Relaxed structures from a DFT study of interstitial F in a stack of orthorhombic Hf0.5Zr0.5O2 between TiN(111) electrodes with 5.6 more O per nm²

They can include metastable forms and reference structures, such as a clean host or a free molecule. Learned potentials proposed many of the starting structures, and made any amorphous part.

A periodic cell (FHf36N60O162Ti80Zr36), relaxed in r2SCAN:
375
Lattice="15.1531 0 0 0 10.5307 0 -0.4786 1.3889 25.1728" pbc="T T T"
Ti 1.722 2.51 0.019
Ti 7.699 2.538 0.014
Ti 4.672 2.576 0.014
Ti 9.179 5.099 0.035
Ti 12.287 5.268 0.006
Ti 1.697 7.79 0.034
Ti 7.734 7.813 0.007
Ti 10.728 7.831 0.027
Ti 4.654 7.852 0.009
Ti 3.17 10.376 0.042
Ti 9.189 10.36 0.043
Ti 3.211 5.132 0.064
N 13.771 0.857 1.043
N 12.248 3.473 0.994
N 1.67 0.784 1.123
N 4.688 0.797 1.118
N 7.699 0.789 1.133
N 10.719 0.791 1.099
N 6.196 3.445 1.115
N 0.183 3.453 1.067
N 1.653 6.043 1.109
N 10.743 6.035 1.075
N 4.693 6.082 1.137
N 7.702 6.056 1.127
N 13.779 6.108 1.098
N 0.136 8.719 1.071
N 6.203 8.707 1.107
N 12.267 8.739 1.083
N 3.187 3.413 1.161
N 9.194 3.39 1.166
N 3.175 8.674 1.165
N 9.22 8.658 1.163
Ti 13.786 4.33 2.233
Ti 0.125 1.686 2.258
Ti 3.168 1.678 2.3
Ti 6.203 1.685 2.31
Ti 9.222 1.672 2.307
Ti 12.273 1.717 2.256
Ti 1.66 4.309 2.287
Ti 4.697 4.302 2.321
Ti 7.697 4.293 2.329
Ti 10.734 4.298 2.276
Ti 6.198 6.949 2.305
Ti 9.224 6.946 2.308
Ti 0.117 6.959 2.277
Ti 3.193 6.954 2.316
Ti 12.27 6.975 2.292
Ti 1.661 9.576 2.291
Ti 4.687 9.561 2.313
Ti 7.706 9.561 2.332
Ti 10.737 9.58 2.29
Ti 13.776 9.614 2.261
N 1.65 2.563 3.525
N 10.747 2.569 3.537
N 13.777 2.581 3.497
N 0.133 5.207 3.51
N 3.171 5.194 3.547
N 12.264 5.212 3.507
N 1.639 7.827 3.527
N 10.748 7.831 3.544
N 13.773 7.851 3.516
N 0.13 10.473 3.513
N 3.17 10.455 3.544
N 12.261 10.494 3.509
N 4.689 2.544 3.561
N 7.716 2.539 3.579
N 6.201 5.175 3.57
N 9.228 5.179 3.554
N 4.692 7.811 3.567
N 7.716 7.801 3.58
N 6.197 10.44 3.562
N 9.218 10.455 3.559
Ti 0.131 3.459 4.744
Ti 1.63 0.824 4.773
Ti 4.678 0.777 4.793
Ti 7.695 0.766 4.838
Ti 10.73 0.825 4.795
Ti 13.784 0.815 4.75
Ti 3.168 3.439 4.793
Ti 6.189 3.402 4.805
Ti 9.242 3.452 4.808
Ti 12.277 3.47 4.759
Ti 7.712 6.034 4.834
Ti 1.64 6.087 4.776
Ti 4.689 6.053 4.803
Ti 10.733 6.079 4.791
Ti 13.787 6.08 4.76
Ti 0.126 8.718 4.765
Ti 3.164 8.702 4.791
Ti 6.207 8.67 4.822
Ti 9.236 8.732 4.794
Ti 12.264 8.745 4.765
N 0.149 1.686 5.947
N 3.163 1.706 5.948
N 1.646 4.34 5.929
N 13.783 4.348 5.94
N 10.767 4.373 5.938
N 12.276 7.002 5.946
N 1.647 9.611 5.942
N 10.747 9.638 5.927
N 6.202 1.642 6.048
N 9.235 1.678 6.045
N 12.268 1.747 5.958
N 4.669 4.293 5.984
N 7.726 4.28 5.987
N 6.189 6.874 6.039
N 9.243 6.908 6.015
N 0.139 6.958 5.964
N 3.165 6.972 5.957
N 4.652 9.543 5.965
N 7.71 9.526 6.037
N 13.76 9.622 5.953
Ti 1.672 2.608 7.039
Ti 13.836 2.614 7.028
Ti 3.138 5.227 7.038
Ti 12.247 5.247 7.026
Ti 1.674 7.866 7.041
Ti 10.767 7.928 7.037
Ti 13.796 7.888 7.044
Ti 3.148 10.5 7.041
Ti 12.198 10.525 7.03
Ti 4.656 2.568 7.1
Ti 7.705 2.575 7.106
Ti 10.79 2.705 7.096
Ti 6.202 5.063 7.122
Ti 0.156 5.192 7.057
Ti 7.723 7.732 7.107
Ti 4.662 7.829 7.085
Ti 6.136 10.362 7.084
Ti 9.259 10.416 7.1
Ti 0.139 10.458 7.053
Ti 9.271 5.086 7.198
O 10.824 6.265 8.245
O 1.611 0.874 8.3
O 10.739 0.922 8.269
O 3.143 3.506 8.266
O 12.471 3.524 8.27
O 1.619 6.143 8.318
O 3.16 8.77 8.277
O 12.32 8.825 8.289
O 13.975 0.816 8.511
O 6.22 3.202 8.504
O 0.042 3.427 8.479
O 4.55 5.897 8.51
O 7.55 5.916 8.502
O 13.99 6.078 8.528
O 6.282 8.407 8.514
O 9.343 8.557 8.521
O -0.024 8.71 8.522
O 4.533 0.638 8.551
O 7.364 10.855 8.552
O 9.996 3.817 8.761
F 8.452 2.193 9.129
Hf 0.475 1.777 9.775
Hf 8.102 4.174 9.792
Hf 13.442 4.439 9.803
Hf 0.469 7.045 9.797
Hf 13.442 9.702 9.791
Hf 5.916 1.525 9.904
Hf 5.853 6.783 9.885
Hf 8 9.416 9.915
Hf 10.518 2.014 9.993
Hf 3.294 4.563 10.021
Hf 10.587 7.183 10.034
Hf 3.332 9.828 10.027
O 1.824 3.165 10.644
O 12.087 5.798 10.62
O 12.069 11.093 10.616
O 4.549 3.097 10.744
O 9.262 5.747 10.727
O 1.854 8.431 10.654
O 1.921 0.613 10.844
O 11.989 3.264 10.839
O 4.619 8.389 10.805
O 12.014 8.521 10.82
O 9.307 11.023 10.818
O 6.7 5.196 10.862
O 1.906 5.886 10.86
O 7.199 7.818 10.953
O 7.022 2.687 11.126
O 14.491 3.182 11.103
O 14.501 8.446 11.136
O 6.769 10.516 11.053
O 14.58 11.072 11.128
O 14.579 5.826 11.161
O 9.447 8.596 11.215
O 4.471 0.636 11.255
O 4.442 5.894 11.251
O 9.404 3.282 11.353
Zr 13.018 1.9 12.117
Zr 3.077 2.093 12.08
Zr 10.839 4.672 12.091
Zr 3.094 7.352 12.095
Zr 10.844 10.015 12.057
Zr 0.906 4.533 12.174
Zr 13.042 7.192 12.165
Zr 0.91 9.805 12.163
Zr 5.575 4.237 12.333
O 10.664 6.781 12.299
Zr 8.384 1.664 12.431
Zr 8.461 6.995 12.416
Zr 5.459 9.604 12.48
O 1.66 3.043 13.435
O 11.822 3.172 13.396
O 12.423 5.606 13.359
O 7.135 5.72 13.413
O 2.147 5.823 13.428
O 1.65 8.306 13.433
O 6.898 8.36 13.443
O 11.91 8.513 13.42
O 12.306 10.959 13.404
O 2.107 11.085 13.437
O 7.012 10.998 13.529
O 6.855 3.1 13.575
O 4.31 2.603 13.687
O 4.333 7.9 13.71
O 9.616 10.493 13.697
O 9.71 5.148 13.817
O 14.203 2.421 13.863
O -0.177 5.038 13.939
O 14.208 7.676 13.884
O -0.229 10.329 13.886
O 4.764 5.179 14.031
O 9.194 2.516 14.11
O 9.198 7.822 14.147
O 4.68 10.483 14.144
Hf 10.907 1.571 14.602
Hf 3.074 4.217 14.622
Hf 10.939 6.843 14.563
Hf 0.72 1.549 14.696
Hf 13.26 4.155 14.653
Hf 0.736 6.799 14.695
Hf 5.862 6.829 14.7
Hf 3.01 9.472 14.67
Hf 8.094 9.504 14.749
Hf 13.254 9.471 14.681
Hf 5.809 1.621 14.793
Hf 8.129 4.214 14.756
O 12.214 5.59 15.844
O 11.862 2.943 15.894
O 11.85 8.213 15.901
O 12.203 10.843 15.916
O 1.759 2.934 15.951
O 2.12 5.561 15.955
O 7.142 5.596 15.979
O 1.755 8.189 15.963
O 6.791 8.228 15.998
O 2.088 10.831 15.978
O 7.13 10.866 16.027
O 6.804 2.961 16.073
O 9.834 1.044 16.385
O 4.149 3.664 16.377
O 14.236 3.662 16.449
O 9.846 6.328 16.355
O 4.113 8.948 16.423
O 14.251 8.938 16.441
O -0.29 1.018 16.452
O 9.161 3.705 16.503
O -0.265 6.292 16.454
O 4.788 6.347 16.464
O 9.142 9.004 16.505
O 4.779 1.088 16.556
Zr 13.201 1.911 17.204
Zr 0.744 4.547 17.237
Zr 10.851 4.579 17.151
Zr 8.227 7.187 17.244
Zr 13.217 7.194 17.172
Zr 10.829 9.829 17.212
Zr 3.105 1.942 17.279
Zr 8.212 1.914 17.274
Zr 5.761 4.559 17.277
Zr 3.138 7.19 17.258
Zr 0.732 9.816 17.287
Zr 5.749 9.816 17.282
O 12.209 5.836 18.41
O 11.835 3.198 18.456
O 7.145 5.884 18.532
O 11.858 8.462 18.465
O 12.199 11.103 18.519
O 1.76 3.241 18.567
O 6.815 3.258 18.615
O 2.096 5.861 18.553
O 1.778 8.501 18.576
O 6.805 8.51 18.594
O 2.082 11.142 18.58
O 7.15 11.134 18.562
O 14.255 2.512 18.935
O 9.802 5.179 18.878
O 14.257 7.823 18.927
O 9.202 2.529 19.01
O 4.153 2.576 19.02
O -0.3 5.173 18.967
O 4.721 5.191 18.993
O 4.171 7.832 19.005
O 9.214 7.811 18.973
O -0.295 10.429 19.03
O 4.736 10.449 19.027
O 9.805 10.434 18.964
Hf 13.171 4.255 19.684
Hf 10.902 6.887 19.71
Hf 10.861 1.639 19.766
Hf 0.706 1.653 19.813
Hf 5.82 1.658 19.783
Hf 3.093 4.279 19.832
Hf 8.225 4.293 19.797
Hf 0.707 6.905 19.753
Hf 5.827 6.915 19.782
Hf 3.129 9.528 19.835
Hf 8.182 9.528 19.805
Hf 13.174 9.505 19.752
O 12.184 5.589 20.925
O 11.847 2.966 21.034
O 11.823 8.237 21.029
O 7.112 5.566 21.084
O 7.121 10.84 21.096
O 12.206 10.912 21.128
O 1.703 2.968 21.162
O 6.766 2.969 21.209
O 2.077 5.614 21.155
O 1.687 8.238 21.174
O 6.807 8.202 21.213
O 2.128 10.861 21.168
O 14.215 3.628 21.338
O 9.715 6.235 21.279
O -0.341 6.335 21.398
O 4.733 6.275 21.419
O 14.165 8.956 21.423
O 9.745 11.507 21.399
O 4.76 11.556 21.442
O 4.123 3.636 21.543
O 9.231 3.612 21.455
O 4.135 8.866 21.549
O 9.224 8.871 21.48
O -0.305 11.537 21.52
Zr 8.208 1.914 22.245
Zr 10.825 9.803 22.227
Zr 3.151 1.916 22.265
Zr 13.276 2.052 22.331
Zr 0.469 4.686 22.35
Zr 10.851 4.667 22.282
Zr 3.133 7.1 22.31
Zr 8.235 7.076 22.289
Zr 0.608 9.787 22.257
Zr 5.698 4.664 22.386
Zr 5.695 9.908 22.388
Zr 13.27 7.231 22.492
O 11.718 6.24 23.307
O 14.067 5.467 23.598
O 11.829 3.187 23.728
O 11.826 8.747 23.74
O -0.303 3.007 23.819
O 9.553 5.326 23.781
O 7.014 5.816 23.762
O -0.274 8.391 23.815
O 7.17 11.008 23.787
O 5.711 3.188 23.913
O 1.452 5.703 23.896
O 4.216 5.708 23.863
O 5.712 8.471 23.932
O 1.217 10.905 23.92
O 4.213 10.957 23.867
O 13.3 11.146 23.878
O 8.646 2.858 24
O 2.723 2.97 23.975
O 8.704 8.191 23.983
O 2.708 8.273 23.963
O 10.212 10.896 23.955
Ti 13.376 4.011 25.07
Ti -0.355 6.614 25.097
Ti 13.295 9.25 25.103
Ti -0.304 11.882 25.137
Ti 11.76 11.879 25.145
Ti 10.168 3.922 25.163
Ti 5.685 6.597 25.169
Ti 5.713 11.857 25.159

A periodic cell (FHf36N60O162Ti80Zr36), relaxed in r2SCAN:
375
Lattice="15.1531 0 0 0 10.5307 0 -0.4786 1.3889 25.1728" pbc="T T T"
Ti 1.756 2.542 0.014
Ti 4.697 2.599 0.019
Ti 7.726 2.562 0.008
Ti 9.22 5.138 0.038
Ti 6.18 5.239 -0.002
Ti 1.724 7.817 0.035
Ti 7.761 7.841 0.001
Ti 4.679 7.87 0.011
Ti 10.754 7.853 0.026
Ti 3.205 10.407 0.046
Ti 9.221 10.388 0.038
Ti 3.235 5.159 0.067
N 13.807 0.881 1.031
N 12.28 3.499 0.983
N 1.7 0.812 1.116
N 4.717 0.825 1.118
N 7.726 0.821 1.122
N 10.745 0.82 1.087
N 0.217 3.477 1.06
N 6.223 3.471 1.111
N 1.685 6.074 1.108
N 4.718 6.109 1.142
N 7.731 6.081 1.118
N 10.774 6.066 1.072
N 13.812 6.14 1.091
N 0.169 8.746 1.071
N 6.229 8.735 1.105
N 12.297 8.765 1.076
N 3.216 3.439 1.164
N 9.217 3.42 1.155
N 3.203 8.702 1.163
N 9.251 8.686 1.153
Ti 12.3 1.738 2.236
Ti 13.826 4.354 2.222
Ti 0.155 1.716 2.251
Ti 3.198 1.704 2.299
Ti 6.226 1.712 2.31
Ti 9.256 1.702 2.292
Ti 1.686 4.337 2.283
Ti 4.728 4.332 2.322
Ti 7.723 4.325 2.321
Ti 10.762 4.325 2.251
Ti 0.149 6.988 2.27
Ti 3.234 6.989 2.327
Ti 6.232 6.98 2.302
Ti 9.253 6.978 2.303
Ti 12.3 6.997 2.288
Ti 1.687 9.6 2.285
Ti 4.713 9.599 2.308
Ti 7.746 9.599 2.316
Ti 10.773 9.606 2.275
Ti 13.812 9.638 2.253
N 1.681 2.588 3.523
N 10.776 2.595 3.51
N 13.811 2.607 3.484
N 0.164 5.232 3.509
N 3.196 5.222 3.546
N 9.252 5.215 3.54
N 12.298 5.241 3.487
N 1.678 7.854 3.53
N 10.777 7.864 3.534
N 13.812 7.871 3.506
N 0.171 10.496 3.507
N 3.206 10.486 3.547
N 9.259 10.483 3.549
N 12.299 10.511 3.49
N 4.719 2.574 3.563
N 7.743 2.569 3.567
N 6.226 5.219 3.561
N 4.728 7.85 3.571
N 7.751 7.839 3.565
N 6.231 10.474 3.56
Ti 13.824 0.841 4.724
Ti 12.302 3.505 4.714
Ti 12.307 8.751 4.746
Ti 1.671 0.841 4.763
Ti 4.718 0.828 4.817
Ti 7.748 0.814 4.839
Ti 10.792 0.843 4.762
Ti 0.166 3.476 4.757
Ti 3.199 3.465 4.785
Ti 6.241 3.461 4.801
Ti 9.261 3.477 4.775
Ti 1.666 6.108 4.765
Ti 4.704 6.08 4.811
Ti 7.731 6.07 4.826
Ti 10.777 6.107 4.765
Ti 13.817 6.109 4.751
Ti 0.162 8.741 4.771
Ti 3.203 8.741 4.8
Ti 6.233 8.697 4.766
Ti 9.26 8.749 4.793
N 0.177 1.716 5.946
N 12.314 1.768 5.882
N 1.666 4.359 5.935
N 10.804 4.393 5.892
N 13.809 4.358 5.932
N 3.197 7.005 5.95
N 12.291 7.019 5.918
N 1.663 9.62 5.947
N 7.79 9.592 5.936
N 13.82 9.616 5.922
N 3.2 1.735 5.957
N 6.214 1.658 6.045
N 9.281 1.685 6.024
N 4.687 4.344 5.967
N 7.753 4.337 6.002
N 0.17 6.986 5.973
N 9.264 6.952 5.993
N 4.722 9.606 6
N 10.785 9.665 5.966
N 6.246 6.95 6.053
Ti 1.713 2.614 7.031
Ti 13.809 2.611 7.02
Ti 10.822 2.697 7.002
Ti 3.145 5.262 7.031
Ti 12.278 5.267 6.998
Ti 1.726 7.87 7.045
Ti 10.791 7.892 7.044
Ti 13.785 7.886 7.037
Ti 0.16 10.504 7.044
Ti 3.137 10.52 7.044
Ti 12.338 10.54 6.987
Ti 7.722 2.616 7.054
Ti 4.685 2.655 7.07
Ti 6.193 5.132 7.106
Ti 0.166 5.226 7.052
Ti 9.327 5.172 7.069
Ti 4.695 7.882 7.091
Ti 7.798 7.907 7.124
Ti 6.287 10.297 7.069
Ti 9.329 10.494 7.165
O 11.173 1.083 8.186
O 12.35 3.602 8.248
O 1.621 0.881 8.324
O 3.166 3.53 8.28
O 10.849 6.134 8.256
O 3.167 8.787 8.288
O 12.311 8.83 8.299
O 1.651 6.123 8.365
O 13.993 0.818 8.544
O 9.337 3.284 8.496
O -0.018 3.449 8.512
O 6.3 3.397 8.504
O 4.517 5.945 8.527
O 13.973 6.075 8.543
O -0.038 8.718 8.529
O 4.408 0.689 8.64
F 6.992 1.008 8.559
O 7.452 5.951 8.554
O 9.311 8.176 8.635
O 6.28 8.558 8.562
O 9.156 10.876 9.255
Hf 7.936 9.38 9.74
Hf 0.457 1.791 9.755
Hf 7.952 4.255 9.806
Hf 13.399 4.395 9.78
Hf 0.423 7.058 9.771
Hf 13.413 9.689 9.785
Hf 10.433 1.776 9.912
Hf 5.815 6.833 9.891
Hf 5.635 1.653 9.988
Hf 3.203 4.66 9.983
Hf 10.523 7.141 10.011
Hf 3.277 9.873 10.017
O 12.023 5.689 10.641
O 1.808 8.463 10.649
O 1.789 3.219 10.661
O 9.175 5.765 10.694
O 12.002 10.97 10.732
O 11.953 3.104 10.801
O 4.469 3.195 10.793
O 4.569 8.444 10.788
O 11.993 8.416 10.834
O 1.888 0.659 10.877
O 1.837 5.934 10.903
O 7.008 2.763 10.969
O 6.641 5.28 10.957
O 7.078 7.909 11.05
O 6.831 10.671 10.969
O 14.469 3.196 11.139
O 14.468 8.452 11.14
O 14.551 11.092 11.134
O 9.366 3.313 11.184
O 14.522 5.825 11.159
O 4.37 5.947 11.235
O 9.367 8.709 11.198
O 4.427 0.661 11.352
O 9.784 0.912 11.697
Zr 13.079 1.881 12.103
Zr 3.004 2.135 12.127
Zr 10.775 4.605 12.053
Zr 3.042 7.398 12.104
Zr 0.855 4.566 12.195
Zr 13.052 7.11 12.15
Zr 0.881 9.812 12.164
Zr 10.858 9.758 12.17
O 10.569 6.774 12.285
Zr 8.109 1.775 12.364
Zr 5.425 4.355 12.415
Zr 8.368 7 12.412
Zr 5.51 9.574 12.431
O 11.734 3.075 13.331
O 12.355 5.56 13.35
O 11.921 8.446 13.447
O 12.212 10.995 13.378
O 1.595 3.055 13.457
O 6.784 3.126 13.509
O 7.072 5.742 13.462
O 2.089 5.848 13.454
O 1.623 8.336 13.459
O 6.878 8.38 13.519
O 7.049 10.986 13.524
O 2.084 11.099 13.455
O 4.274 2.627 13.716
O 4.328 7.906 13.684
O 14.167 2.411 13.841
O 9.678 5.078 13.804
O -0.242 5.043 13.944
O 14.194 7.664 13.866
O 14.867 10.346 13.871
O 9.119 2.44 14.046
O 9.809 10.302 14.002
O 4.687 5.235 14.096
O 4.698 10.466 14.099
O 9.147 7.751 14.157
Hf 13.199 4.12 14.637
Hf 10.899 6.79 14.561
Hf 0.694 1.54 14.718
Hf 10.833 1.53 14.671
Hf 3.01 4.222 14.655
Hf 0.699 6.813 14.719
Hf 3.017 9.481 14.665
Hf 13.234 9.468 14.697
Hf 5.774 1.59 14.798
Hf 8.093 4.198 14.758
Hf 5.835 6.868 14.764
Hf 8.129 9.482 14.806
O 12.186 5.558 15.84
O 11.841 2.921 15.887
O 11.826 8.186 15.903
O 12.193 10.829 15.93
O 1.735 2.92 15.964
O 6.777 2.944 16.041
O 2.08 5.555 15.98
O 7.114 5.568 15.999
O 1.749 8.187 15.974
O 2.064 10.82 15.979
O 7.108 10.851 16.032
O 6.796 8.202 16.061
O 9.821 6.297 16.341
O 14.836 1 16.447
O 14.218 3.646 16.413
O 4.119 3.665 16.389
O 4.125 8.934 16.393
O 14.245 8.921 16.41
O 4.75 1.071 16.528
O 9.829 1.056 16.463
O 9.15 3.677 16.463
O -0.295 6.284 16.465
O 4.769 6.348 16.506
O 9.125 8.974 16.566
Zr 13.185 1.904 17.215
Zr 10.824 4.562 17.158
Zr 13.191 7.183 17.178
Zr 10.818 9.811 17.231
Zr 3.092 1.939 17.291
Zr 8.172 1.916 17.289
Zr 0.705 4.538 17.257
Zr 5.727 4.554 17.296
Zr 3.113 7.19 17.279
Zr 8.226 7.152 17.288
Zr 0.717 9.806 17.298
Zr 5.742 9.795 17.304
O 12.184 5.828 18.404
O 11.823 3.192 18.453
O 11.851 8.458 18.471
O 12.187 11.1 18.528
O 1.753 3.244 18.573
O 6.811 3.253 18.599
O 2.073 5.865 18.563
O 7.116 5.879 18.555
O 1.773 8.507 18.585
O 6.796 8.509 18.629
O 2.062 11.145 18.577
O 7.133 11.13 18.566
O 9.763 5.182 18.849
O 14.259 2.521 18.911
O 14.254 7.831 18.909
O 9.191 2.529 19.003
O 4.154 2.577 19.007
O -0.328 5.178 18.965
O 4.703 5.191 19.007
O 4.168 7.841 18.998
O 9.207 7.796 18.996
O -0.314 10.434 19.021
O 9.803 10.414 18.987
O 4.714 10.455 19.014
Hf 13.154 4.246 19.691
Hf 10.899 6.881 19.725
Hf 10.84 1.63 19.774
Hf 0.698 1.656 19.818
Hf 5.81 1.655 19.792
Hf 3.081 4.278 19.846
Hf 8.209 4.29 19.811
Hf 0.69 6.908 19.765
Hf 5.814 6.923 19.808
Hf 8.181 9.517 19.833
Hf 13.164 9.505 19.764
Hf 3.126 9.524 19.853
O 12.163 5.571 20.915
O 11.848 2.951 21.028
O 11.827 8.228 21.033
O 7.097 5.56 21.097
O 7.106 10.833 21.098
O 12.197 10.903 21.136
O 1.704 2.959 21.164
O 6.768 2.964 21.194
O 2.06 5.605 21.151
O 1.682 8.234 21.181
O 6.81 8.191 21.237
O 2.119 10.859 21.163
O 14.221 3.622 21.324
O 9.7 6.212 21.261
O 9.236 3.6 21.442
O -0.355 6.329 21.394
O 4.704 6.275 21.42
O 14.176 8.952 21.413
O 4.742 11.548 21.43
O 9.725 11.493 21.398
O 4.123 3.628 21.543
O 4.136 8.861 21.549
O 9.233 8.853 21.485
O -0.313 11.535 21.512
Zr 10.823 9.795 22.238
Zr 3.144 1.909 22.277
Zr 8.2 1.913 22.252
Zr 13.277 2.058 22.338
Zr 10.844 4.665 22.287
Zr 3.105 7.081 22.333
Zr 8.245 7.055 22.314
Zr 0.609 9.793 22.264
Zr 0.468 4.681 22.359
Zr 5.684 4.676 22.398
Zr 5.689 9.905 22.395
Zr 13.284 7.243 22.516
O 11.73 6.231 23.303
O 14.093 5.476 23.6
O 11.846 3.2 23.723
O 11.847 8.743 23.749
O -0.279 3.022 23.806
O 9.531 5.361 23.751
O 7.011 5.835 23.762
O -0.246 8.415 23.81
O 7.193 11.03 23.782
O 5.735 3.202 23.91
O 1.493 5.748 23.864
O 4.234 5.719 23.865
O 5.731 8.486 23.936
O 1.251 10.935 23.906
O 10.244 10.916 23.949
O 4.235 10.972 23.863
O 13.332 11.15 23.872
O 8.671 2.88 23.987
O 2.749 2.996 23.972
O 8.732 8.218 23.978
O 2.733 8.3 23.967
Ti 13.403 4.044 25.067
Ti -0.333 6.638 25.093
Ti 13.326 9.292 25.103
Ti -0.269 11.899 25.131
Ti 11.791 11.911 25.136
Ti 10.194 3.952 25.151
Ti 11.844 6.693 25.169
Ti 5.738 11.88 25.158
